Relaxed surfaces of Mg2Zn11 (Pm-3)

Miller indices refer to the conventional cell with roughly a = 8.4 Å. A slab's termination, or an adsorbate's site, needn't be the most stable one. Unless it was free, the lattice is the bulk crystal's, which may come from another functional.

A (301) slab (24 Mg and 132 Zn atoms), relaxed in r2SCAN+rVV10 with the first 64 atoms held:
156
Lattice="8.3602 0 0 0 26.4371 0 0 0 26.4287" pbc="T T F"
Mg 4.18 2.896 11.095
Zn 0 23.186 11.071
Zn 4.18 12.247 11.197
Zn 0 3.465 11.285
Zn 2.861 9.878 11.338
Zn 5.499 9.878 11.338
Zn 4.18 21.012 11.338
Zn 1.978 17.255 11.475
Zn 6.382 17.255 11.475
Zn 1.825 24.948 11.557
Zn 6.535 24.948 11.557
Zn 1.921 5.287 11.892
Zn 6.439 5.287 11.892
Zn 4.18 18.506 11.892
Zn 1.825 12.064 12.228
Zn 6.535 12.064 12.228
Zn 1.978 19.757 12.31
Zn 6.382 19.757 12.31
Zn 2.861 0.696 12.447
Zn 5.499 0.696 12.447
Zn 4.18 16 12.447
Zn 0 7.11 12.5
Zn 4.18 24.765 12.588
Mg 4.18 7.679 12.69
Zn 0 13.826 12.714
Zn 0 21.193 12.788
Mg 0 0.525 12.962
Zn 1.825 2.979 13.047
Zn 6.535 2.979 13.047
Zn 4.18 4.861 13.171
Zn 1.348 9.253 13.214
Zn 7.012 9.253 13.214
Mg 2.52 22.472 13.214
Mg 5.84 22.472 13.214
Zn 4.18 13.645 13.257
Zn 1.825 15.527 13.382
Zn 6.535 15.527 13.382
Mg 0 17.981 13.467
Zn 0 23.75 13.641
Zn 0 4.68 13.715
Mg 4.18 10.827 13.739
Zn 4.18 20.178 13.84
Zn 0 11.396 13.929
Zn 4.18 2.506 13.981
Zn 2.861 17.81 13.982
Zn 5.499 17.81 13.982
Zn 1.978 25.186 14.119
Zn 6.382 25.186 14.119
Zn 1.825 6.442 14.201
Zn 6.535 6.442 14.201
Zn 4.18 0 14.536
Zn 1.921 13.219 14.536
Zn 6.439 13.219 14.536
Zn 1.825 19.995 14.871
Zn 6.535 19.995 14.871
Zn 1.978 1.251 14.953
Zn 6.382 1.251 14.953
Zn 2.861 8.628 15.091
Zn 5.499 8.628 15.091
Zn 0 15.041 15.144
Zn 4.18 23.931 15.091
Zn 4.18 6.259 15.232
Mg 4.18 15.61 15.333
Zn 0 21.757 15.357
Zn 4.18 0.217 7.288
Zn 0 17.725 7.681
Zn 0 24.507 7.818
Zn 1.25 19.905 8.098
Zn 7.11 19.905 8.098
Zn 4.18 24.311 8.056
Mg 0 1.71 8.195
Zn 1.962 26.043 8.181
Zn 6.398 26.043 8.181
Zn 2.871 1.998 8.421
Zn 5.49 1.998 8.421
Mg 2.415 6.477 8.383
Mg 5.945 6.477 8.383
Zn 4.18 4.221 8.53
Mg 4.18 21.456 8.483
Zn 0 22.074 8.51
Zn 0 7.989 8.692
Zn 2.058 16.899 8.704
Zn 6.302 16.899 8.704
Zn 2.054 9.363 8.756
Zn 6.306 9.363 8.756
Zn 0 15.429 8.775
Zn 4.18 10.689 8.959
Zn 1.97 23.659 9.14
Zn 6.39 23.659 9.14
Zn 1.816 3.974 9.519
Zn 6.544 3.974 9.519
Zn 2.059 11.846 9.59
Zn 6.301 11.846 9.59
Zn 2.906 19.128 9.719
Zn 5.454 19.128 9.719
Zn 4.18 8.18 9.79
Zn 0 5.78 9.943
Zn 4.18 16.753 9.916
Zn 0 25.8 10.032
Zn 0 13.177 10.14
Mg 4.18 26.268 10.127
Mg 2.482 14.541 10.415
Mg 5.878 14.541 10.415
Zn 1.787 21.437 10.358
Zn 6.573 21.437 10.358
Mg 0 18.926 10.467
Zn 1.463 1.436 10.557
Zn 6.897 1.436 10.557
Zn 4.18 5.748 10.642
Zn 4.18 23.356 10.557
Mg 0 10.168 10.698
Zn 1.811 7.66 10.854
Zn 6.549 7.66 10.854
Zn 0 15.83 11.286
Zn 0 2.763 15.431
Mg 0 8.275 15.631
Zn 1.369 17.212 15.847
Zn 6.991 17.212 15.847
Zn 4.18 21.568 15.778
Zn 1.948 11.088 15.944
Zn 6.412 11.088 15.944
Zn 4.18 12.732 15.896
Mg 2.54 3.928 15.984
Mg 5.82 3.928 15.984
Zn 1.855 23.418 16.107
Zn 6.505 23.418 16.107
Zn 0 5.308 16.229
Mg 0 25.558 16.221
Mg 4.18 18.643 16.271
Zn 0 12.704 16.371
Zn 4.18 1.632 16.657
Zn 4.18 10.297 16.72
Zn 0 19.44 16.727
Zn 2.065 6.588 16.835
Zn 6.295 6.588 16.835
Zn 2.835 25.759 16.781
Zn 5.525 25.759 16.781
Zn 1.811 14.407 16.922
Zn 6.549 14.407 16.922
Zn 1.947 21.198 17.229
Zn 6.414 21.198 17.229
Zn 1.263 1.359 17.356
Zn 7.097 1.359 17.356
Zn 4.18 7.788 17.479
Zn 0 10.457 17.513
Zn 2.035 9.061 17.572
Zn 6.326 9.061 17.572
Zn 4.18 14.357 17.791
Mg 4.18 23.352 17.848
Zn 2.828 16.466 17.971
Zn 5.532 16.466 17.971
Mg 0 16.612 18.144
Zn 1.955 18.871 18.184
Zn 6.405 18.871 18.184
Zn 4.18 20.572 18.307
Zn 4.18 18.222 19.11

A (302) slab (30 Mg and 165 Zn atoms), relaxed in r2SCAN+rVV10 with the first 81 atoms held:
195
Lattice="8.3602 0 0 0 30.143 0 0 0 27.6084" pbc="T T F"
Zn 2.861 9.337 11.536
Zn 5.499 9.337 11.536
Zn 0 24.44 11.489
Zn 1.825 16.443 11.703
Zn 6.535 16.443 11.703
Zn 0 5.759 11.797
Zn 1.978 20.806 11.781
Zn 6.382 20.806 11.781
Zn 1.825 1.813 11.997
Zn 6.535 1.813 11.997
Mg 0 9.036 11.987
Zn 1.921 13.912 12.209
Zn 6.439 13.912 12.209
Zn 1.348 28.984 12.209
Zn 7.012 28.984 12.209
Mg 0 18.788 12.43
Zn 1.825 26.012 12.421
Zn 6.535 26.012 12.421
Zn 1.978 7.018 12.637
Zn 6.382 7.018 12.637
Zn 0 22.065 12.62
Zn 1.825 11.381 12.715
Zn 6.535 11.381 12.715
Zn 0 3.384 12.929
Zn 2.861 18.487 12.882
Zn 5.499 18.487 12.882
Mg 4.18 0.222 13.129
Zn 4.18 5.551 13.244
Zn 4.18 13.164 13.331
Zn 0 15.511 13.275
Zn 4.18 3.066 13.406
Zn 4.18 8.115 13.368
Zn 4.18 20.81 13.369
Mg 2.52 23.187 13.368
Mg 5.84 23.187 13.368
Zn 4.18 25.564 13.368
Zn 0 0.72 13.462
Zn 4.18 10.679 13.492
Mg 4.18 16.009 13.607
Zn 0 12.847 13.807
Zn 2.861 27.886 13.855
Zn 5.499 27.886 13.855
Zn 1.825 4.849 14.021
Zn 6.535 4.849 14.021
Zn 1.978 9.213 14.1
Zn 6.382 9.213 14.1
Zn 0 24.309 14.116
Zn 1.825 20.362 14.315
Zn 6.535 20.362 14.315
Mg 0 27.585 14.306
Zn 1.921 2.319 14.528
Zn 6.439 2.319 14.528
Zn 1.348 17.39 14.528
Zn 7.012 17.39 14.528
Mg 0 7.195 14.749
Zn 1.825 14.418 14.74
Zn 6.535 14.418 14.74
Zn 0 10.472 14.939
Zn 1.978 25.567 14.955
Zn 6.382 25.567 14.955
Zn 1.825 29.931 15.034
Zn 6.535 29.931 15.034
Zn 2.861 6.894 15.201
Zn 5.499 6.894 15.201
Zn 0 21.934 15.248
Mg 4.18 18.771 15.448
Zn 4.18 1.571 15.649
Zn 0 3.917 15.593
Zn 4.18 24.101 15.563
Zn 4.18 9.216 15.687
Mg 2.52 11.593 15.687
Mg 5.84 11.593 15.687
Zn 4.18 13.971 15.687
Zn 4.18 21.616 15.725
Zn 4.18 26.665 15.687
Zn 0 19.27 15.781
Zn 4.18 29.229 15.811
Mg 4.18 4.416 15.926
Zn 0 1.253 16.126
Zn 2.861 16.293 16.173
Zn 5.499 16.293 16.173
Zn 1.224 22.002 7.772
Zn 7.136 22.002 7.772
Zn 1.279 19.143 7.944
Zn 7.081 19.143 7.944
Zn 0 28.894 7.891
Zn 2.024 0.127 8.097
Zn 6.336 0.127 8.097
Zn 2.939 11.626 8.221
Zn 5.421 11.626 8.221
Mg 0 12.071 8.178
Zn 4.18 1.326 8.449
Zn 0 26.449 8.437
Zn 4.18 13.857 8.535
Zn 4.18 18.535 8.524
Mg 4.18 23.455 8.537
Zn 4.18 28.877 8.534
Zn 0 23.987 8.736
Mg 2.559 16.19 8.775
Mg 5.802 16.19 8.775
Zn 4.18 26.336 8.875
Zn 0 8.458 8.961
Mg 4.18 9.21 9.015
Zn 2.919 20.837 9.006
Zn 5.441 20.837 9.006
Zn 1.99 27.888 9.168
Zn 6.37 27.888 9.168
Zn 0 5.928 9.319
Zn 2.044 2.334 9.383
Zn 6.316 2.334 9.383
Zn 0 17.354 9.486
Zn 1.952 13.495 9.63
Zn 6.408 13.495 9.63
Zn 1.408 10.392 9.807
Zn 6.952 10.392 9.807
Zn 1.959 25.417 9.758
Zn 6.401 25.417 9.758
Zn 1.985 7.403 9.924
Zn 6.375 7.403 9.924
Mg 0 20.687 9.95
Mg 0 0.441 10.167
Zn 0 3.5 10.234
Zn 2.018 18.593 10.333
Zn 6.342 18.593 10.333
Zn 1.857 22.958 10.343
Zn 6.503 22.958 10.343
Zn 0 14.972 10.383
Zn 2.909 30.083 10.602
Zn 5.451 30.083 10.602
Mg 4.18 11.857 10.842
Zn 4.18 2.311 10.917
Mg 2.486 4.67 10.914
Mg 5.874 4.67 10.914
Zn 4.18 6.978 10.938
Zn 4.18 17.176 10.948
Zn 4.18 19.716 10.968
Zn 4.18 24.723 11.046
Zn 0 27.163 10.963
Zn 0 12.348 11.097
Zn 4.18 14.684 11.067
Zn 4.18 22.227 11.161
Mg 4.18 27.665 11.33
Zn 2.007 27.753 16.363
Zn 6.353 27.753 16.363
Zn 1.86 23.461 16.455
Zn 6.501 23.461 16.455
Zn 1.688 8.72 16.575
Zn 6.672 8.72 16.575
Mg 0 15.779 16.603
Zn 0 12.643 16.665
Zn 1.405 5.756 16.836
Zn 6.955 5.756 16.836
Zn 1.971 20.984 16.953
Zn 6.389 20.984 16.953
Zn 1.83 2.813 17.127
Zn 6.53 2.813 17.127
Zn 0 29.104 17.158
Mg 0 25.386 17.291
Zn 2.059 13.93 17.403
Zn 6.301 13.93 17.403
Mg 4.18 7.071 17.608
Zn 1.977 18.546 17.578
Zn 6.384 18.546 17.578
Zn 0 10.213 17.801
Zn 0 22.453 17.834
Zn 2.855 25.522 17.754
Zn 5.506 25.522 17.754
Mg 2.53 0.059 17.918
Mg 5.83 0.059 17.918
Zn 4.18 12.578 17.908
Zn 4.18 20.067 17.909
Zn 4.18 2.38 18.083
Mg 4.18 22.919 18.144
Zn 4.18 27.806 18.145
Zn 4.18 10.099 18.205
Zn 4.18 17.554 18.22
Zn 0 7.581 18.293
Zn 4.18 15.054 18.341
Zn 0 20.026 18.326
Zn 1.944 11.579 18.435
Zn 6.416 11.579 18.435
Zn 2.863 4.481 18.68
Zn 5.497 4.481 18.68
Zn 1.985 16.2 18.656
Zn 6.375 16.2 18.656
Zn 1.274 27.417 18.727
Zn 7.086 27.417 18.727
Mg 0 4.585 18.891
Zn 0 17.584 18.885
Zn 1.955 9.143 19.136
Zn 6.405 9.143 19.136
Zn 1.966 6.675 19.577
Zn 6.394 6.675 19.577
Zn 4.18 8.295 20.047
Zn 4.18 5.83 20.307

A (201) slab (18 Mg and 99 Zn atoms), relaxed in r2SCAN+rVV10 with the first 47 atoms held:
117
Lattice="8.3602 0 0 0 18.6939 0 0 0 25.5363" pbc="T T F"
Zn 2.861 2.854 10.798
Zn 5.499 2.854 10.798
Zn 1.921 7.478 10.899
Zn 6.439 7.478 10.899
Mg 2.52 16.824 10.899
Mg 5.84 16.824 10.899
Zn 2.861 12.101 10.999
Zn 5.499 12.101 10.999
Zn 4.18 14.466 11.194
Mg 0 2.612 11.284
Zn 0 18.03 11.502
Zn 1.825 5.029 11.715
Zn 6.535 5.029 11.715
Zn 0 9.196 11.758
Mg 4.18 9.732 12.026
Zn 4.18 6.875 12.105
Zn 1.978 0.69 12.178
Zn 6.382 0.69 12.178
Zn 1.825 14.139 12.189
Zn 6.535 14.139 12.189
Zn 4.18 4.429 12.573
Zn 0 6.618 12.617
Zn 4.18 1.869 12.768
Zn 1.348 11.216 12.768
Zn 7.012 11.216 12.768
Zn 0 15.814 12.919
Zn 4.18 18.004 12.963
Zn 1.825 8.294 13.347
Zn 6.535 8.294 13.347
Zn 1.978 3.049 13.358
Zn 6.382 3.049 13.358
Zn 4.18 15.558 13.432
Mg 4.18 12.701 13.51
Zn 0 13.237 13.778
Zn 1.825 17.404 13.821
Zn 6.535 17.404 13.821
Zn 0 4.402 14.035
Mg 0 1.127 14.253
Zn 4.18 7.967 14.342
Zn 2.861 10.332 14.537
Zn 5.499 10.332 14.537
Mg 2.52 5.608 14.638
Mg 5.84 5.608 14.638
Zn 1.921 14.955 14.638
Zn 6.439 14.955 14.638
Zn 2.861 0.885 14.738
Zn 5.499 0.885 14.738
Zn 5.383 4.41 7.318
Zn 2.984 4.605 7.268
Zn 4.296 6.774 7.444
Mg 6.01 9.029 7.655
Mg 8.352 13.554 7.693
Mg 4.008 2.084 8.145
Zn 7.055 16.034 8.057
Zn 1.27 16.066 8.071
Zn 0.003 10.578 8.163
Zn 2.95 17.947 8.168
Zn 5.427 17.959 8.188
Zn 0.079 2 8.261
Zn 6.619 6.412 8.323
Zn 1.952 6.6 8.416
Zn 6.264 11.823 8.382
Zn 2.057 11.87 8.429
Zn 4.172 13.122 8.71
Zn 4.193 15.74 8.699
Zn 8.299 18.089 8.709
Zn 1.402 3.95 8.997
Zn 7.048 3.901 9.026
Zn 8.344 8.217 9.068
Zn 4.175 10.59 9.179
Zn 2.08 14.22 9.542
Zn 6.281 14.189 9.539
Zn 6.557 0.991 9.558
Zn 4.108 8.101 9.633
Zn 1.772 0.854 9.656
Mg 4.202 5.219 9.86
Zn 1.858 9.817 9.897
Zn 0.028 5.812 10.093
Zn 6.524 9.948 10.249
Zn 8.352 15.445 10.418
Zn 4.193 0.401 10.471
Mg 0.004 12.324 10.576
Mg 8.356 10.108 14.96
Zn 4.167 3.338 15.066
Zn 0.008 6.988 15.119
Zn 1.836 12.485 15.288
Zn 8.332 16.621 15.444
Zn 6.502 12.615 15.639
Mg 4.158 17.214 15.677
Zn 6.589 2.885 15.88
Zn 4.253 14.331 15.903
Zn 1.803 2.748 15.979
Zn 2.079 8.243 15.997
Zn 6.281 8.213 15.994
Zn 4.185 11.843 16.357
Zn 0.016 14.216 16.468
Zn 1.312 18.532 16.51
Zn 6.958 18.483 16.539
Zn 0.061 4.343 16.828
Zn 4.167 6.692 16.837
Zn 4.188 9.31 16.827
Zn 6.303 10.563 17.108
Zn 6.408 15.832 17.12
Zn 2.096 10.61 17.154
Zn 1.741 16.021 17.213
Zn 8.281 1.739 17.276
Zn 2.933 4.473 17.348
Mg 4.352 1.654 17.392
Zn 5.41 4.485 17.368
Zn 8.357 11.854 17.373
Zn 1.305 6.399 17.479
Zn 7.09 6.367 17.465
Mg 0.009 8.879 17.843
Mg 2.35 13.404 17.882
Zn 4.064 15.658 18.093
Zn 2.977 18.022 18.219
Zn 5.376 17.828 18.269

A (302) slab (30 Mg and 165 Zn atoms), relaxed in r2SCAN+rVV10 with the first 73 atoms held:
195
Lattice="8.3602 0 0 0 30.143 0 0 0 25.9134" pbc="T T F"
Zn 0 5.759 10.88
Zn 1.978 20.806 10.864
Zn 6.382 20.806 10.864
Zn 1.825 1.813 11.079
Zn 6.535 1.813 11.079
Mg 0 9.036 11.07
Zn 1.921 13.912 11.291
Zn 6.439 13.912 11.291
Zn 1.348 28.984 11.291
Zn 7.012 28.984 11.291
Mg 0 18.788 11.513
Zn 1.825 26.012 11.503
Zn 6.535 26.012 11.503
Zn 1.978 7.018 11.719
Zn 6.382 7.018 11.719
Zn 0 22.065 11.703
Zn 1.825 11.381 11.797
Zn 6.535 11.381 11.797
Zn 0 3.384 12.011
Zn 2.861 18.487 11.964
Zn 5.499 18.487 11.964
Mg 4.18 0.222 12.212
Zn 4.18 5.551 12.327
Zn 4.18 13.164 12.413
Zn 0 15.511 12.357
Zn 0 0.72 12.544
Zn 4.18 3.066 12.488
Zn 4.18 8.115 12.451
Zn 4.18 20.81 12.451
Mg 2.52 23.187 12.451
Mg 5.84 23.187 12.451
Zn 4.18 25.564 12.45
Zn 4.18 10.679 12.575
Mg 4.18 16.009 12.689
Zn 0 12.847 12.89
Zn 2.861 27.886 12.937
Zn 5.499 27.886 12.937
Zn 1.825 4.849 13.104
Zn 6.535 4.849 13.104
Zn 1.978 9.213 13.182
Zn 6.382 9.213 13.182
Zn 0 24.309 13.198
Zn 1.825 20.362 13.398
Zn 6.535 20.362 13.398
Mg 0 27.585 13.388
Zn 1.921 2.319 13.61
Zn 6.439 2.319 13.61
Zn 1.348 17.39 13.61
Zn 7.012 17.39 13.61
Mg 0 7.195 13.831
Zn 1.825 14.418 13.822
Zn 6.535 14.418 13.822
Zn 0 10.472 14.021
Zn 1.978 25.567 14.038
Zn 6.382 25.567 14.038
Zn 1.825 29.931 14.116
Zn 6.535 29.931 14.116
Zn 2.861 6.894 14.283
Zn 5.499 6.894 14.283
Zn 0 21.934 14.33
Mg 4.18 18.771 14.53
Zn 4.18 24.101 14.645
Zn 4.18 1.571 14.732
Zn 0 3.917 14.676
Zn 4.18 9.216 14.77
Mg 2.52 11.593 14.769
Mg 5.84 11.593 14.769
Zn 4.18 13.971 14.769
Zn 4.18 21.616 14.807
Zn 4.18 26.665 14.769
Zn 0 19.27 14.863
Zn 4.18 29.229 14.893
Mg 4.18 4.416 15.008
Zn 3.015 11.437 7.332
Zn 5.413 11.509 7.299
Zn 4.14 1.139 7.571
Zn 6.449 4.756 7.695
Zn 4.187 13.729 7.708
Zn 8.357 26.421 7.736
Zn 4.157 3.609 7.785
Zn 4.177 18.514 7.791
Mg 4.178 23.444 7.753
Zn 4.171 28.791 7.776
Zn 4.225 6.044 7.904
Mg 4.386 9.039 7.988
Zn 8.355 23.922 8.013
Zn 4.18 26.336 7.993
Mg 2.535 16.002 8.056
Mg 5.83 16.016 8.058
Zn 0.011 8.517 8.153
Zn 2.891 20.861 8.152
Zn 5.474 20.863 8.158
Zn 0.216 5.929 8.322
Zn 2.034 2.318 8.437
Zn 6.287 2.277 8.454
Zn 1.928 27.892 8.605
Zn 6.422 27.892 8.592
Zn 1.899 13.246 8.681
Zn 6.487 13.284 8.678
Mg 8.359 20.708 8.706
Zn 2.131 7.413 8.817
Zn 2.004 25.325 8.818
Zn 6.353 25.33 8.832
Zn 1.346 10.536 8.887
Zn 7.039 10.537 8.859
Zn 0.001 17.241 8.933
Zn 6.436 7.163 8.989
Mg 8.358 0.316 9.146
Zn 1.994 18.646 9.202
Zn 6.368 18.649 9.194
Zn 8.338 3.488 9.281
Zn 1.814 22.861 9.378
Zn 6.542 22.867 9.386
Zn 0.014 14.847 9.492
Zn 2.784 30.121 9.486
Zn 5.573 30.132 9.466
Mg 2.481 4.667 9.956
Mg 4.2 11.784 9.967
Zn 4.155 2.168 10.135
Zn 4.184 17.142 10.093
Zn 4.18 19.689 10.131
Zn 4.204 7.026 10.181
Zn 8.359 12.344 10.224
Zn 4.181 14.631 10.179
Zn 4.175 24.732 10.169
Zn 8.355 27.111 10.171
Zn 4.18 22.23 10.29
Mg 5.783 4.497 10.351
Mg 4.186 27.712 10.462
Zn 2.837 9.3 10.562
Zn 5.56 9.301 10.584
Zn 0.002 24.42 10.614
Zn 1.786 16.458 10.813
Zn 6.584 16.466 10.823
Zn 5.468 16.3 15.243
Zn 0.022 1.314 15.269
Zn 2.882 16.287 15.273
Zn 1.946 23.33 15.415
Zn 6.384 23.264 15.418
Zn 2.009 27.783 15.497
Zn 6.369 27.774 15.478
Zn 6.653 8.7 15.604
Zn 8.35 12.757 15.601
Mg 8.348 15.991 15.612
Zn 1.71 8.694 15.663
Zn 1.369 5.738 15.906
Zn 6.415 20.681 15.86
Zn 1.926 20.806 15.876
Zn 6.436 2.871 16.028
Zn 1.939 2.984 16.044
Zn 6.951 5.725 15.959
Mg 8.332 25.398 15.989
Zn 0.008 29.072 16.336
Zn 2.048 13.96 16.487
Zn 6.263 14.009 16.459
Zn 1.817 18.376 16.58
Zn 8.318 10.28 16.74
Zn 2.872 25.54 16.72
Zn 5.474 25.522 16.727
Zn 8.348 22.417 16.863
Zn 4.17 12.557 17.004
Mg 4.382 7.208 17.089
Zn 4.092 20.251 17.2
Zn 4.203 27.773 17.244
Mg 2.577 30.095 17.226
Zn 4.183 2.367 17.296
Zn 8.144 7.598 17.347
Zn 4.05 10.077 17.279
Zn 4.13 17.62 17.256
Mg 5.801 30.103 17.251
Zn 4.155 15.076 17.373
Zn 1.886 11.611 17.558
Zn 6.509 11.767 17.592
Zn 0.065 19.977 17.607
Zn 5.506 4.6 17.724
Zn 6.27 16.323 17.722
Zn 2.972 4.64 17.819
Mg 4.167 23.242 17.84
Zn 1.22 27.141 17.842
Zn 0.011 1.013 17.905
Zn 2.012 16.178 17.875
Zn 6.196 18.885 17.856
Zn 7.069 27.186 17.855
Zn 6.287 9.292 18.024
Mg 0.028 4.45 18.073
Zn 6.904 24.017 18.081
Zn 1.377 24.125 18.099
Zn 1.824 9.139 18.172
Mg 8.3 14.417 18.233
Zn 8.344 17.509 18.198
Zn 6.292 21.531 18.279
Zn 2.03 21.649 18.283
Zn 1.849 6.716 18.392
Zn 1.952 2.37 18.538
Zn 6.466 2.406 18.561
